Relaxed point defects in Ba2NF (R-3m)

Each is one defect in a periodic cell, named by the atoms that it adds and removes. Nearby atoms may have rearranged, and its site needn't be the most stable one. Unless it was free, the lattice is the bulk crystal's, which may come from another functional.

C in place of one N atom (Ba24CF12N11, charge -1), loosely relaxed in r2SCAN:
48
Lattice="-7.9899 2.3065 -6.6389 -1.9975 -8.0727 -6.6389 -9.9874 1.1532 6.6389" pbc="T T T"
F -10.052 -3.422 -9.866
Ba -10.094 -5.778 -8.196
Ba -6.068 -5.635 -8.168
Ba -12.111 -2.305 -8.158
Ba -8.068 -2.223 -8.173
N -8.071 -4.677 -6.666
N -10.084 -1.125 -6.702
N -15.9 -4.626 -6.623
N -12.042 -4.617 -6.636
N -4.213 -4.576 -6.593
N -2.565 -7.769 -6.279
Ba -10.061 -3.454 -5.166
Ba -8.193 -6.862 -5.13
Ba -18.118 -3.471 -5.106
Ba -14.067 -3.481 -5.115
Ba -6.119 -3.349 -5.112
Ba -12.032 -0.096 -5.111
Ba -8.131 0.099 -5.144
Ba -4.228 -6.616 -4.878
F -9.966 -5.649 -3.434
F -16.091 -2.369 -3.361
F -8.108 -2.208 -3.377
F -13.892 0.995 -3.43
F -14.08 -5.703 -3.34
F -11.961 -2.329 -3.316
F -4.058 -2.319 -3.299
F -6.126 1.126 -3.333
F -6.248 -5.677 -3.22
F -10.084 1.028 -3.206
Ba -15.839 2.151 -1.738
Ba -6.232 -1.249 -1.553
Ba -2.056 -1.183 -1.58
Ba -8.196 -4.738 -1.474
Ba -12.111 -4.619 -1.501
Ba -14.023 -1.175 -1.476
Ba -10.099 -1.18 -1.468
Ba -12.036 2.267 -1.504
N -15.961 -0.109 -0.065
N -6.035 -3.399 0.001
N -8.026 -0.028 0.034
N -10.092 -3.469 0.06
N -12.023 -0.012 0.071
Ba -8.069 -2.347 1.539
Ba -14.134 1.202 1.504
Ba -12.079 -2.307 1.556
Ba -10.087 1.165 1.586
F -10.085 -1.258 3.235
C -9.676 0.92 6.224

C in place of one N atom (Ba24CF12N11, charge +1, atomic moments summing to 0.7 μB), loosely relaxed in r2SCAN:
48
Lattice="-7.9899 2.3065 -6.6389 -1.9975 -8.0727 -6.6389 -9.9874 1.1532 6.6389" pbc="T T T"
F -10.114 -3.433 -9.923
Ba -10.092 -5.782 -8.192
Ba -6.086 -5.619 -8.213
Ba -8.08 -2.251 -8.188
Ba -12.122 -2.309 -8.146
N -8.037 -4.717 -6.652
N -6.031 -1.225 -6.712
N -10.079 -1.079 -6.694
N -15.914 -4.628 -6.634
N -12.017 -4.607 -6.596
N -4.185 -4.634 -6.612
N -2.594 -7.807 -6.292
Ba -10.056 -3.477 -5.158
Ba -8.208 -6.857 -5.092
Ba -14.088 -3.488 -5.106
Ba -18.107 -3.447 -5.111
Ba -6.121 -3.364 -5.117
Ba -12.023 -0.147 -5.055
Ba -8.108 0.034 -5.136
Ba -4.236 -6.59 -4.854
F -13.854 1.097 -3.458
F -9.979 -5.688 -3.434
F -8.071 -2.181 -3.351
F -14.099 -5.751 -3.314
F -16.099 -2.382 -3.326
F -11.967 -2.319 -3.33
F -4.074 -2.299 -3.286
F -10.078 1.064 -3.275
F -6.075 1.127 -3.297
F -6.24 -5.687 -3.233
Ba -15.802 2.11 -1.727
Ba -6.242 -1.256 -1.571
Ba -2.077 -1.235 -1.611
Ba -8.183 -4.726 -1.48
Ba -12.109 -4.556 -1.532
Ba -14.023 -1.165 -1.481
Ba -10.082 -1.163 -1.469
Ba -12.009 2.278 -1.495
N -6.02 -3.362 0.023
N -12.043 -0.013 0.034
N -7.994 -0.024 0.035
N -10.108 -3.483 0.051
Ba -8.068 -2.346 1.544
Ba -14.113 1.194 1.514
Ba -12.069 -2.285 1.557
Ba -10.095 1.164 1.583
F -10.125 -1.24 3.281
C -9.71 0.944 6.201

C in place of one N atom (Ba24CF12N11, charge +3), loosely relaxed in r2SCAN:
48
Lattice="-7.9899 2.3065 -6.6389 -1.9975 -8.0727 -6.6389 -9.9874 1.1532 6.6389" pbc="T T T"
C -9.836 -5.62 -12.853
F -10.064 -3.455 -9.977
Ba -10.043 -5.805 -8.208
Ba -6.003 -5.703 -8.164
Ba -8.05 -2.327 -8.158
Ba -12.148 -2.405 -8.147
N -10.087 -1.107 -6.695
N -6.156 -1.079 -6.663
N -8.022 -4.715 -6.645
N -4.078 -4.675 -6.588
N -16.066 -4.59 -6.638
N -12.037 -4.606 -6.608
Ba -10.071 -3.525 -5.17
Ba -8.193 -6.853 -5.086
Ba -14.017 -3.497 -5.14
Ba -6.105 -3.443 -5.138
Ba -8.125 -0.159 -5.053
Ba -12.02 -0.119 -5.094
Ba -4.123 -6.661 -4.936
Ba -17.721 -3.262 -4.906
F -6.102 -5.774 -3.363
F -14.093 -5.727 -3.385
F -4.267 -2.39 -3.378
F -10.04 -5.746 -3.347
F -12.029 -2.257 -3.33
F -8.055 -2.252 -3.325
F -10.065 1.107 -3.296
F -14.11 1.162 -3.261
F -6.052 1.151 -3.313
F -15.882 -2.313 -3.176
Ba -2.295 -1.558 -1.845
Ba -12.097 -4.403 -1.635
Ba -6.202 -1.224 -1.559
Ba -15.993 2.275 -1.562
Ba -8.135 -4.649 -1.508
Ba -14.059 -1.066 -1.464
Ba -10.074 -1.107 -1.485
Ba -12.057 2.274 -1.52
N -0.615 -0.031 -0.487
N -10.145 -3.577 -0.025
N -6.012 -3.362 0.023
N -12.043 -0.008 -0.001
N -8.002 -0.037 0.021
Ba -12.011 -2.311 1.488
Ba -8.002 -2.242 1.526
Ba -14.113 1.216 1.541
Ba -10.122 1.167 1.546
F -10.067 -1.171 3.382

C in place of one N atom (Ba24CF12N11, atomic moments summing to 0.2 μB), loosely relaxed in r2SCAN:
48
Lattice="-7.9899 2.3065 -6.6389 -1.9975 -8.0727 -6.6389 -9.9874 1.1532 6.6389" pbc="T T T"
F -10.102 -3.415 -9.915
Ba -10.093 -5.784 -8.207
Ba -6.077 -5.61 -8.205
Ba -12.116 -2.304 -8.157
Ba -8.069 -2.224 -8.186
N -8.056 -4.723 -6.683
N -10.086 -1.102 -6.696
N -15.906 -4.618 -6.626
N -12.013 -4.593 -6.612
N -4.207 -4.609 -6.597
N -2.585 -7.788 -6.293
Ba -10.042 -3.464 -5.166
Ba -8.185 -6.863 -5.116
Ba -18.124 -3.48 -5.124
Ba -14.072 -3.488 -5.116
Ba -6.11 -3.361 -5.131
Ba -12.013 -0.144 -5.074
Ba -8.128 0.087 -5.147
Ba -4.197 -6.62 -4.849
F -9.935 -5.687 -3.474
F -13.828 1.105 -3.474
F -11.964 -2.306 -3.354
F -14.109 -5.734 -3.338
F -16.081 -2.387 -3.332
F -4.063 -2.287 -3.294
F -8.072 -2.236 -3.325
F -6.056 1.105 -3.287
F -6.253 -5.726 -3.237
F -10.117 1.066 -3.243
Ba -15.835 2.142 -1.75
Ba -6.246 -1.259 -1.59
Ba -2.04 -1.198 -1.598
Ba -8.198 -4.735 -1.491
Ba -12.116 -4.627 -1.513
Ba -14.024 -1.185 -1.479
Ba -10.093 -1.176 -1.476
Ba -12.025 2.277 -1.491
N -15.977 -0.132 -0.095
N -6.017 -3.358 0.01
N -7.987 -0.031 0.021
N -10.087 -3.47 0.05
N -12.02 -0.014 0.056
Ba -12.069 -2.296 1.549
Ba -8.068 -2.348 1.539
Ba -14.133 1.191 1.484
Ba -10.089 1.164 1.584
F -10.118 -1.241 3.26
C -9.692 0.901 6.209

C in place of one N atom (Ba24CF12N11, charge +2, atomic moments summing to 1.1 μB), loosely relaxed in r2SCAN:
48
Lattice="-7.9899 2.3065 -6.6389 -1.9975 -8.0727 -6.6389 -9.9874 1.1532 6.6389" pbc="T T T"
F -10.144 -3.38 -9.922
Ba -10.064 -5.794 -8.21
Ba -6.039 -5.684 -8.194
Ba -12.156 -2.393 -8.16
Ba -8.08 -2.318 -8.16
N -8.023 -4.699 -6.659
N -10.146 -1.134 -6.687
N -6.125 -1.117 -6.679
N -4.082 -4.713 -6.628
N -16.004 -4.567 -6.646
N -12.046 -4.62 -6.607
C -19.708 -4.359 -6.264
Ba -10.074 -3.504 -5.164
Ba -8.228 -6.837 -5.075
Ba -14.024 -3.497 -5.12
Ba -6.081 -3.457 -5.134
Ba -12.054 -0.153 -5.074
Ba -8.123 -0.066 -5.114
Ba -4.046 -6.794 -5.001
Ba -17.753 -3.248 -4.939
F -6.044 -5.782 -3.386
F -14.107 -5.728 -3.363
F -4.256 -2.358 -3.384
F -8.071 -2.258 -3.373
F -10.077 1.175 -3.364
F -10.032 -5.745 -3.336
F -12.018 -2.295 -3.311
F -14.091 1.192 -3.262
F -5.957 1.067 -3.186
F -15.908 -2.304 -3.143
Ba -2.266 -1.487 -1.818
Ba -12.089 -4.547 -1.57
Ba -6.276 -1.248 -1.594
Ba -8.129 -4.633 -1.51
Ba -14.061 -1.091 -1.483
Ba -10.105 -1.124 -1.5
Ba -16.034 2.288 -1.533
Ba -12.075 2.286 -1.513
N -0.589 -0.223 -0.389
N -10.01 -3.39 -0.019
N -6.012 -3.348 0.044
N -12.053 -0.001 0.022
N -7.973 0.012 0.011
Ba -12.03 -2.342 1.489
Ba -8.038 -2.237 1.537
Ba -14.139 1.208 1.526
Ba -10.126 1.163 1.534
F -10.129 -1.217 3.342
